Relaxed structures from a DFT study of As substituting for Si at the Σ5 (001) twist grain boundary in diamond-cubic Si

They can include metastable forms and reference structures, such as a clean host or a free molecule. Learned potentials proposed many of the starting structures, and made any amorphous part.

A periodic cell (AsSi251, charge +1), relaxed in r2SCAN:
252
Lattice="8.6081 8.6081 0 -8.6081 8.6081 0 1.5371 -4.3035 33.903" pbc="T T T"
Si 1.141 3.512 0.178
Si 1.141 12.12 0.178
Si -6.319 10.157 0.418
Si 2.289 10.157 0.419
Si -2.65 10.708 0.688
Si 5.958 10.708 0.688
Si -1.782 5.954 0.91
Si -1.782 14.562 0.91
Si -3.616 7.389 1.306
Si 4.992 7.388 1.307
Si -7.921 8.692 1.304
Si 0.686 8.692 1.304
Si -5.449 5.952 1.697
Si 3.159 5.952 1.698
Si -4.583 10.705 1.921
Si 4.026 10.704 1.922
Si -0.912 1.554 2.189
Si -0.912 10.162 2.189
Si 0.241 3.514 2.428
Si 0.241 12.122 2.429
Si -6.941 7.286 2.922
Si 1.667 7.287 2.924
Si -1.318 5.187 3.046
Si -1.318 13.794 3.046
Si 3.608 4.062 3.057
Si -3.725 8.904 3.139
Si 4.883 8.903 3.14
Si 3.609 12.671 3.058
Si 1.775 3.249 4.252
Si -1.874 9.743 4.281
Si 6.735 9.744 4.282
Si 1.776 11.857 4.252
Si -3.234 4.716 4.36
Si 5.373 4.716 4.36
Si 0.056 6.452 4.381
Si 0.056 15.06 4.38
Si -5.381 8.111 4.459
Si 3.227 8.11 4.46
Si -6.128 9.989 5.635
Si 2.48 9.989 5.636
Si -2.543 2.939 5.69
Si -4.28 6.416 5.687
Si 4.327 6.414 5.688
Si -0.86 8.171 5.681
Si 7.748 8.171 5.68
Si -2.544 11.546 5.689
Si 0.891 4.771 5.778
Si 0.891 13.38 5.776
Si -2.591 7.328 7.038
Si 6.017 7.326 7.037
Si -4.335 10.758 7.015
Si 4.273 10.759 7.015
Si 0.832 0.482 7.057
Si -0.851 3.838 7.073
Si -5.97 5.576 7.092
Si 2.637 5.573 7.095
Si 0.832 9.09 7.058
Si -0.85 12.445 7.07
Si 3.448 3.847 8.434
Si -1.737 5.596 8.382
Si 6.87 5.593 8.379
Si -6.847 7.341 8.383
Si 1.76 7.34 8.384
Si -3.463 9.039 8.396
Si 5.144 9.037 8.394
Si 3.448 12.459 8.431
Si -0.017 2.148 8.483
Si -0.017 10.758 8.483
Si 0.015 6.458 9.707
Si 0.014 15.065 9.703
Si -1.765 1.266 9.803
Si 1.732 3.01 9.814
Si -3.453 4.755 9.759
Si 5.156 4.755 9.758
Si -5.148 8.175 9.794
Si 3.459 8.177 9.792
Si -1.763 9.875 9.806
Si 1.734 11.621 9.809
Si -2.64 3.031 11.097
Si 0.848 4.77 11.119
Si -0.832 8.128 11.132
Si 7.769 8.121 11.128
Si -2.641 11.64 11.098
Si 0.842 13.377 11.115
Si 2.592 1.274 11.158
Si -4.272 6.46 11.176
Si 4.326 6.454 11.17
Si 2.586 9.887 11.151
Si -0.893 3.835 12.411
Si -0.895 12.447 12.417
Si 0.842 0.441 12.512
Si 4.277 2.192 12.506
Si -6.066 5.651 12.498
Si 2.539 5.67 12.502
Si 6.116 7.233 12.546
Si 0.858 9.047 12.513
Si 4.277 10.797 12.497
Si -2.477 7.224 12.554
Si -3.215 9.108 13.727
Si 5.37 9.103 13.731
Si -0.05 2.164 13.816
Si 3.235 3.894 13.831
Si -0.058 10.769 13.814
Si 3.241 12.493 13.834
Si -1.77 5.358 13.938
Si 6.823 5.37 13.932
Si -6.674 7.499 13.882
Si 1.867 7.473 13.912
Si -3.596 4.529 15.131
Si 4.997 4.548 15.138
Si -4.852 8.324 15.072
Si 3.717 8.314 15.056
Si 1.322 3.43 15.152
Si 1.328 12.027 15.152
Si -1.668 1.321 15.254
Si -1.664 9.931 15.275
Si -0.244 5.097 15.768
Si -0.269 13.676 15.77
As 0.915 -1.546 16.02
Si 0.908 7.056 16.007
Si -4.008 6.498 16.263
Si 4.567 6.51 16.271
Si -3.158 2.645 16.508
Si 5.455 2.662 16.5
Si -0.743 -0.053 16.933
Si 3.618 1.234 16.898
Si -0.691 8.523 16.894
Si 3.614 9.821 16.894
Si 1.78 2.663 17.286
Si 1.776 11.251 17.286
Si -5.9 6.487 17.547
Si 2.64 6.509 17.512
Si -2.29 7.057 17.787
Si 6.29 7.051 17.785
Si -1.139 5.095 18.02
Si 7.463 5.106 18.04
Si 0.302 1.331 18.529
Si 0.285 9.921 18.521
Si -2.701 3.426 18.64
Si 5.907 3.423 18.641
Si 2.226 4.547 18.654
Si -5.103 8.336 18.736
Si 3.497 8.311 18.729
Si 2.204 13.135 18.655
Si 0.392 5.36 19.846
Si -3.259 7.475 19.878
Si 5.344 7.479 19.886
Si 0.39 13.974 19.859
Si -1.327 2.158 19.975
Si -4.621 3.895 19.954
Si 3.988 3.894 19.958
Si -1.321 10.767 19.974
Si 1.853 0.5 20.069
Si 1.851 9.106 20.057
Si 1.1 -1.377 21.236
Si 1.097 7.229 21.227
Si 2.951 2.196 21.303
Si -3.93 5.67 21.286
Si 4.679 5.668 21.289
Si -2.252 9.057 21.275
Si 6.359 9.056 21.277
Si 2.945 10.802 21.295
Si -0.48 3.833 21.374
Si -0.484 12.439 21.38
Si -0.556 -0.47 22.639
Si -5.721 6.456 22.616
Si 2.884 6.458 22.612
Si -0.556 8.136 22.633
Si 4.638 1.287 22.659
Si 1.26 3.034 22.711
Si -2.233 4.759 22.655
Si 6.375 4.762 22.66
Si 4.636 9.898 22.654
Si 1.261 11.64 22.711
Si 0.355 1.267 23.99
Si -3.114 3.027 24.005
Si 5.495 3.027 24.008
Si -6.523 4.759 24.049
Si 2.086 4.761 24.048
Si -1.394 6.458 24.034
Si 7.215 6.458 24.038
Si -4.858 8.174 23.999
Si 3.748 8.175 23.994
Si 0.353 9.873 23.987
Si -1.375 2.152 25.347
Si -1.374 10.759 25.348
Si 2.051 0.431 25.389
Si -4.81 3.877 25.407
Si 3.797 3.878 25.407
Si 0.339 5.606 25.375
Si 8.948 5.606 25.377
Si -3.133 7.311 25.359
Si 5.473 7.314 25.358
Si 2.051 9.039 25.386
Si 1.193 -1.298 26.736
Si -2.264 0.43 26.704
Si -0.518 3.878 26.723
Si 8.09 3.877 26.724
Si 1.193 7.31 26.734
Si -2.264 9.038 26.704
Si 2.908 2.157 26.764
Si -3.942 5.603 26.752
Si 4.666 5.604 26.751
Si 2.908 10.765 26.763
Si -0.552 -0.452 28.063
Si 4.647 1.281 28.104
Si 1.179 3.042 28.122
Si -2.216 4.743 28.114
Si 6.392 4.743 28.114
Si -5.682 6.457 28.075
Si 2.926 6.457 28.074
Si -0.552 8.156 28.063
Si 4.647 9.889 28.104
Si 1.18 11.65 28.122
Si 0.273 1.276 29.399
Si 0.273 9.883 29.399
Si 3.766 -0.453 29.452
Si -3.105 3.02 29.452
Si 5.504 3.021 29.452
Si -6.521 4.779 29.476
Si 2.087 4.779 29.475
Si -1.352 6.459 29.499
Si 7.256 6.459 29.499
Si 3.766 8.155 29.452
Si 2.014 0.474 30.733
Si 2.015 9.082 30.733
Si -1.414 2.116 30.809
Si 7.194 2.116 30.809
Si -4.824 3.86 30.833
Si 3.784 3.86 30.833
Si -3.146 7.246 30.823
Si 5.462 7.245 30.823
Si 0.435 -2.922 30.883
Si 0.435 5.686 30.883
Si -2.453 0.417 32.147
Si 2.856 2.149 32.132
Si -0.319 3.807 32.051
Si 8.289 3.807 32.051
Si -2.453 9.025 32.147
Si 2.856 10.757 32.133
Si -3.816 5.438 32.229
Si 4.792 5.438 32.229
Si 1.141 -1.053 32.261
Si 1.141 7.555 32.261
Si -1.968 4.6 33.377
Si 6.64 4.6 33.377
Si -0.693 -0.239 33.454
Si 4.236 0.882 33.462
Si -0.693 8.37 33.454
Si 4.236 9.49 33.462
Si 1.245 2.986 33.586
Si 1.245 11.594 33.586

A periodic cell (AsSi251, charge +1), relaxed in r2SCAN:
252
Lattice="8.6081 8.6081 0 -8.6081 8.6081 0 1.5371 -4.3035 33.903" pbc="T T T"
Si 1.141 3.513 0.181
Si 1.14 12.121 0.181
Si -6.32 10.158 0.42
Si 2.288 10.158 0.42
Si -2.649 10.708 0.689
Si 5.958 10.708 0.689
Si -1.782 5.955 0.912
Si -1.782 14.563 0.912
Si -3.616 7.389 1.308
Si 4.992 7.389 1.308
Si -7.922 8.693 1.306
Si 0.686 8.693 1.306
Si -5.449 5.953 1.699
Si 3.159 5.953 1.699
Si -4.582 10.706 1.922
Si 4.026 10.706 1.922
Si -0.912 1.555 2.191
Si -0.912 10.163 2.191
Si 0.241 3.515 2.431
Si 0.241 12.123 2.431
Si -6.942 7.288 2.925
Si 1.666 7.288 2.925
Si -1.319 5.188 3.048
Si -1.319 13.796 3.048
Si 3.608 4.064 3.059
Si -3.725 8.905 3.141
Si 4.883 8.905 3.14
Si 3.608 12.672 3.059
Si 1.776 3.251 4.254
Si -1.874 9.745 4.283
Si 6.734 9.745 4.283
Si 1.775 11.859 4.254
Si -3.235 4.718 4.361
Si 5.373 4.718 4.361
Si 0.056 6.454 4.382
Si 0.056 15.062 4.383
Si -5.382 8.113 4.46
Si 3.226 8.113 4.46
Si -6.128 9.991 5.638
Si 2.479 9.991 5.638
Si -2.544 2.941 5.691
Si -4.281 6.417 5.689
Si 4.328 6.418 5.689
Si -0.86 8.173 5.682
Si 7.748 8.173 5.682
Si -2.544 11.549 5.691
Si 0.891 4.774 5.778
Si 0.891 13.382 5.779
Si -2.592 7.329 7.038
Si 6.017 7.329 7.039
Si -4.336 10.761 7.017
Si 4.273 10.761 7.017
Si 0.832 0.484 7.059
Si -0.85 3.839 7.072
Si -5.97 5.578 7.094
Si 2.638 5.578 7.094
Si 0.832 9.092 7.06
Si -0.851 12.447 7.073
Si 3.448 3.853 8.433
Si -1.737 5.596 8.38
Si 6.87 5.596 8.382
Si -6.848 7.343 8.386
Si 1.761 7.344 8.386
Si -3.464 9.041 8.395
Si 5.144 9.04 8.396
Si 3.448 12.461 8.433
Si -0.017 2.152 8.484
Si -0.017 10.76 8.485
Si 0.013 6.459 9.706
Si 0.014 15.068 9.707
Si -1.764 1.269 9.805
Si 1.733 3.016 9.811
Si -3.451 4.758 9.758
Si 5.155 4.759 9.76
Si -5.148 8.179 9.795
Si 3.46 8.179 9.796
Si -1.765 9.876 9.805
Si 1.733 11.624 9.811
Si -2.641 3.034 11.098
Si 0.846 4.773 11.119
Si -0.834 8.127 11.13
Si 7.772 8.128 11.131
Si -2.642 11.642 11.098
Si 0.846 13.381 11.118
Si 2.588 1.282 11.153
Si -4.276 6.458 11.174
Si 4.33 6.459 11.177
Si 2.589 9.891 11.154
Si -0.894 3.837 12.415
Si -0.895 12.447 12.413
Si 0.855 0.44 12.508
Si 4.275 2.196 12.504
Si -6.067 5.669 12.5
Si 2.537 5.671 12.503
Si 0.856 9.046 12.508
Si 4.278 10.802 12.505
Si -2.482 7.228 12.552
Si 6.124 7.231 12.553
Si -3.228 9.107 13.728
Si 5.377 9.106 13.735
Si -0.061 2.156 13.813
Si 3.229 3.895 13.834
Si -0.056 10.766 13.807
Si 3.231 12.501 13.832
Si -1.779 5.36 13.938
Si 6.828 5.363 13.936
Si -6.741 7.473 13.905
Si 1.867 7.477 13.912
Si -4.888 8.317 15.044
Si -3.607 4.538 15.134
Si 4.994 4.554 15.132
Si 3.721 8.313 15.055
Si 1.315 12.031 15.146
Si 1.314 3.419 15.152
Si -1.669 1.32 15.271
Si -1.67 9.936 15.264
Si -0.247 5.098 15.766
Si -0.249 13.7 15.762
Si 0.9 -1.553 15.995
Si 0.909 7.056 16.009
Si -4.048 6.508 16.259
Si 4.579 6.515 16.276
Si -3.162 2.652 16.499
Si 5.457 2.67 16.491
Si -0.69 -0.084 16.894
Si 3.622 1.237 16.864
Si -0.682 8.543 16.888
Si 3.613 9.824 16.89
Si 1.781 2.657 17.29
Si 1.78 11.259 17.279
Si -5.975 6.484 17.496
Si 2.647 6.512 17.511
Si -2.276 7.033 17.72
Si 6.314 7.061 17.781
Si -1.132 5.081 18.027
Si 7.465 5.099 18.014
Si 0.301 1.31 18.518
Si 0.297 9.928 18.52
Si -2.692 3.411 18.637
Si 5.899 3.434 18.632
Si 2.23 4.547 18.646
Si -5.159 8.32 18.678
Si 3.505 8.314 18.726
Si 2.217 13.14 18.652
Si 0.401 5.36 19.847
Si 0.385 13.959 19.842
Si -4.618 3.875 19.942
As -3.267 7.472 19.868
Si 5.352 7.475 19.875
Si -1.313 2.148 19.974
Si 3.988 3.895 19.957
Si -1.324 10.774 19.952
Si 1.857 0.496 20.075
Si 1.859 9.107 20.054
Si 1.088 -1.388 21.225
Si 1.108 7.228 21.221
Si 2.949 2.2 21.298
Si -3.958 5.614 21.331
Si 4.68 5.672 21.284
Si -2.236 9.099 21.306
Si 6.358 9.051 21.273
Si 2.948 10.797 21.304
Si -0.473 3.828 21.368
Si -0.488 12.437 21.378
Si -0.557 -0.473 22.637
Si -5.742 6.466 22.623
Si 2.888 6.455 22.613
Si -0.545 8.121 22.634
Si 4.62 1.29 22.668
Si 1.26 3.031 22.714
Si -2.211 4.756 22.665
Si 6.372 4.761 22.657
Si 4.64 9.891 22.656
Si 1.258 11.638 22.707
Si 0.353 1.263 23.989
Si -3.118 3.022 24.007
Si 5.499 3.029 24.01
Si 2.087 4.759 24.048
Si -1.393 6.458 24.046
Si 7.214 6.456 24.037
Si -4.86 8.171 24.008
Si 3.75 8.172 23.997
Si 0.35 9.874 23.987
Si -6.526 4.751 24.052
Si -1.374 2.151 25.348
Si 2.047 0.431 25.393
Si -4.811 3.876 25.41
Si 3.796 3.875 25.409
Si 0.344 5.603 25.38
Si 8.946 5.606 25.378
Si -3.133 7.31 25.366
Si 5.474 7.311 25.36
Si 2.049 9.035 25.386
Si -1.375 10.757 25.351
Si 1.192 -1.3 26.739
Si -2.266 0.429 26.704
Si -0.518 3.876 26.726
Si 8.091 3.876 26.726
Si 1.194 7.309 26.738
Si -2.264 9.037 26.709
Si 2.908 2.156 26.768
Si -3.943 5.601 26.757
Si 4.667 5.602 26.753
Si 2.905 10.762 26.764
Si -0.553 -0.452 28.064
Si 4.646 1.28 28.108
Si 1.179 3.042 28.125
Si -2.216 4.741 28.117
Si 6.392 4.742 28.116
Si -5.683 6.456 28.078
Si 2.927 6.455 28.076
Si -0.551 8.154 28.066
Si 4.645 9.887 28.104
Si 1.18 11.649 28.124
Si 0.272 1.275 29.402
Si 0.273 9.883 29.402
Si 3.766 -0.454 29.455
Si -3.106 3.019 29.454
Si 5.504 3.02 29.455
Si -6.521 4.778 29.478
Si 2.087 4.778 29.478
Si -1.352 6.458 29.502
Si 7.256 6.459 29.5
Si 3.766 8.154 29.453
Si 2.014 0.474 30.735
Si 2.015 9.081 30.735
Si -1.415 2.115 30.811
Si 7.194 2.115 30.812
Si -4.824 3.859 30.836
Si 3.784 3.859 30.836
Si -3.147 7.245 30.826
Si 5.461 7.245 30.825
Si 0.434 -2.922 30.885
Si 0.435 5.686 30.886
Si -2.454 0.416 32.149
Si 2.856 2.148 32.134
Si -0.32 3.807 32.053
Si 8.289 3.807 32.053
Si -2.454 9.025 32.149
Si 2.855 10.756 32.134
Si -3.817 5.438 32.231
Si 4.791 5.438 32.231
Si 1.141 -1.053 32.263
Si 1.141 7.555 32.263
Si -1.969 4.6 33.379
Si 6.639 4.601 33.378
Si -0.693 -0.238 33.456
Si 4.235 0.882 33.464
Si -0.693 8.37 33.456
Si 4.235 9.49 33.464
Si 1.244 2.986 33.588
Si 1.245 11.594 33.588

A periodic cell (AsSi251, charge +1), relaxed in r2SCAN:
252
Lattice="8.6081 8.6081 0 -8.6081 8.6081 0 1.5371 -4.3035 33.903" pbc="T T T"
Si 1.142 3.513 0.176
Si 1.142 12.12 0.177
Si -6.319 10.158 0.417
Si 2.289 10.158 0.417
Si -2.649 10.709 0.687
Si 5.959 10.709 0.687
Si -1.781 5.955 0.909
Si -1.781 14.563 0.909
Si -3.615 7.389 1.305
Si 4.993 7.389 1.305
Si -7.921 8.693 1.303
Si 0.687 8.693 1.303
Si -5.448 5.953 1.696
Si 3.16 5.953 1.696
Si -4.582 10.706 1.92
Si 4.026 10.705 1.92
Si -0.911 1.555 2.188
Si -0.911 10.163 2.188
Si 0.242 3.515 2.427
Si 0.242 12.123 2.427
Si -6.941 7.287 2.921
Si 1.667 7.287 2.922
Si -1.318 5.188 3.045
Si -1.318 13.795 3.045
Si 3.609 4.064 3.057
Si -3.724 8.904 3.138
Si 4.883 8.904 3.138
Si 3.609 12.671 3.056
Si 1.775 3.251 4.25
Si -1.873 9.744 4.28
Si 6.735 9.744 4.28
Si 1.777 11.857 4.251
Si -3.234 4.717 4.358
Si 5.374 4.718 4.358
Si 0.057 6.454 4.38
Si 0.057 15.061 4.379
Si -5.381 8.112 4.457
Si 3.227 8.111 4.459
Si -6.128 9.991 5.633
Si 2.482 9.99 5.636
Si -2.543 2.94 5.688
Si -4.279 6.417 5.684
Si 4.327 6.416 5.687
Si -0.858 8.174 5.68
Si 7.748 8.171 5.678
Si -2.543 11.548 5.688
Si 0.891 4.773 5.776
Si 0.892 13.38 5.775
Si -2.59 7.328 7.034
Si 6.017 7.328 7.035
Si -4.335 10.76 7.012
Si 4.276 10.759 7.016
Si 0.832 0.484 7.054
Si -0.851 3.838 7.07
Si -5.969 5.576 7.089
Si 2.637 5.577 7.093
Si 0.834 9.092 7.059
Si -0.849 12.446 7.07
Si 3.45 3.85 8.43
Si -1.735 5.596 8.378
Si 6.867 5.593 8.377
Si -6.847 7.342 8.378
Si 1.761 7.342 8.385
Si -3.459 9.041 8.389
Si 5.146 9.037 8.397
Si 3.448 12.46 8.43
Si -0.017 2.149 8.481
Si -0.018 10.76 8.484
Si 0.014 6.458 9.706
Si 0.013 15.068 9.697
Si -1.761 1.269 9.807
Si 1.729 3.018 9.807
Si -3.449 4.75 9.754
Si 5.154 4.758 9.758
Si -5.147 8.177 9.784
Si 3.46 8.178 9.795
Si -1.764 9.874 9.805
Si 1.738 11.62 9.811
Si 2.606 1.285 11.143
Si -2.639 3.031 11.102
Si 0.85 4.773 11.12
Si -0.832 8.126 11.13
Si 7.764 8.112 11.133
Si -2.641 11.64 11.095
Si 0.824 13.377 11.112
Si -4.258 6.467 11.163
Si 4.329 6.457 11.174
Si 2.585 9.887 11.155
Si -0.888 3.833 12.413
Si -0.903 12.441 12.423
Si 0.843 0.482 12.48
Si 4.276 2.203 12.506
Si -6.039 5.615 12.457
Si 2.54 5.673 12.504
Si 0.856 9.042 12.513
Si 4.276 10.799 12.501
Si -2.473 7.22 12.556
Si 6.116 7.228 12.56
Si -3.235 9.103 13.715
Si 5.372 9.106 13.737
Si -0.058 2.165 13.836
Si 3.231 3.899 13.836
Si -0.069 10.755 13.813
Si -1.772 5.353 13.945
Si 6.82 5.361 13.941
As -6.729 7.469 13.922
Si 1.868 7.473 13.915
Si 3.229 12.486 13.852
Si -3.603 4.535 15.137
Si 4.992 4.549 15.143
Si -4.833 8.319 15.108
Si 3.718 8.313 15.059
Si 1.322 3.432 15.16
Si 1.305 12.018 15.155
Si -1.678 1.322 15.271
Si -1.683 9.921 15.274
Si -0.246 5.097 15.776
Si -0.257 13.687 15.763
Si 0.909 7.057 16.009
Si 0.892 -1.579 16.07
Si -4.017 6.487 16.294
Si 4.577 6.515 16.279
Si -3.164 2.653 16.511
Si 5.443 2.659 16.5
Si -0.699 -0.065 16.901
Si 3.602 1.238 16.921
Si -0.691 8.525 16.895
Si 3.612 9.825 16.895
Si 1.766 2.668 17.299
Si 1.778 11.259 17.291
Si -5.944 6.506 17.53
Si 2.646 6.513 17.514
Si -2.284 7.06 17.795
Si 6.314 7.061 17.781
Si -1.14 5.094 18.028
Si 7.466 5.1 18.024
Si 0.288 1.326 18.527
Si 0.287 9.926 18.52
Si -2.702 3.425 18.646
Si 5.908 3.422 18.64
Si 2.228 4.552 18.658
Si -5.104 8.318 18.741
Si 3.502 8.314 18.73
Si 2.221 13.144 18.656
Si 0.392 13.968 19.849
Si 0.393 5.362 19.852
Si -3.255 7.476 19.884
Si 5.353 7.48 19.877
Si -1.326 2.159 19.98
Si -4.621 3.89 19.962
Si 3.99 3.892 19.96
Si -1.321 10.766 19.974
Si 1.85 0.501 20.063
Si 1.853 9.108 20.056
Si 1.097 -1.379 21.229
Si 1.099 7.232 21.228
Si 2.949 2.194 21.3
Si -3.93 5.669 21.288
Si 4.683 5.671 21.284
Si -2.25 9.058 21.278
Si 6.357 9.056 21.278
Si 2.946 10.799 21.299
Si -0.481 3.835 21.378
Si -0.482 12.441 21.377
Si -0.555 -0.471 22.637
Si -5.723 6.457 22.613
Si 2.887 6.458 22.61
Si -0.553 8.138 22.636
Si 4.638 1.288 22.659
Si 1.261 3.033 22.71
Si -2.232 4.761 22.659
Si 6.376 4.762 22.658
Si 4.637 9.896 22.657
Si 1.26 11.641 22.71
Si 0.355 1.266 23.988
Si -3.114 3.027 24.006
Si 5.495 3.028 24.006
Si -6.523 4.76 24.048
Si 2.087 4.761 24.046
Si -1.393 6.459 24.036
Si 7.215 6.458 24.037
Si -4.859 8.174 23.997
Si 3.749 8.173 23.996
Si 0.354 9.874 23.989
Si -1.374 2.151 25.346
Si -1.375 10.76 25.347
Si 2.051 0.431 25.387
Si -4.811 3.878 25.406
Si 3.798 3.879 25.406
Si 0.341 5.606 25.374
Si 8.948 5.606 25.376
Si -3.133 7.312 25.358
Si 5.475 7.313 25.358
Si 2.051 9.039 25.387
Si 1.194 -1.298 26.735
Si -2.263 0.43 26.703
Si -0.517 3.878 26.722
Si 8.091 3.877 26.723
Si 1.194 7.31 26.734
Si -2.264 9.038 26.703
Si 2.909 2.158 26.763
Si -3.941 5.604 26.751
Si 4.667 5.604 26.751
Si 2.909 10.765 26.763
Si -0.552 -0.452 28.062
Si 4.647 1.281 28.104
Si 1.18 3.043 28.121
Si -2.215 4.743 28.113
Si 6.392 4.743 28.114
Si -5.681 6.457 28.074
Si 2.927 6.458 28.073
Si -0.552 8.156 28.062
Si 4.648 9.889 28.103
Si 1.18 11.65 28.121
Si 0.274 1.276 29.398
Si 0.274 9.884 29.398
Si 3.766 -0.453 29.451
Si -3.104 3.021 29.451
Si 5.504 3.021 29.451
Si -6.52 4.779 29.475
Si 2.088 4.779 29.474
Si -1.351 6.459 29.498
Si 7.257 6.459 29.498
Si 3.766 8.155 29.451
Si 2.015 0.474 30.732
Si 2.015 9.082 30.732
Si -1.413 2.116 30.808
Si 7.195 2.116 30.808
Si -4.823 3.86 30.832
Si 3.784 3.86 30.832
Si -3.146 7.246 30.823
Si 5.462 7.246 30.823
Si 0.435 -2.922 30.882
Si 0.435 5.686 30.882
Si 8.289 3.808 32.05
Si -2.453 0.417 32.146
Si 2.857 2.149 32.131
Si -0.318 3.808 32.05
Si -2.453 9.026 32.146
Si 2.857 10.757 32.131
Si -3.816 5.439 32.228
Si 4.792 5.439 32.228
Si 1.141 -1.052 32.26
Si 1.141 7.556 32.26
Si -1.968 4.601 33.376
Si 6.64 4.601 33.376
Si -0.692 -0.238 33.453
Si 4.236 0.882 33.461
Si -0.692 8.37 33.453
Si 4.236 9.49 33.461
Si 1.246 2.986 33.585
Si 1.246 11.594 33.585
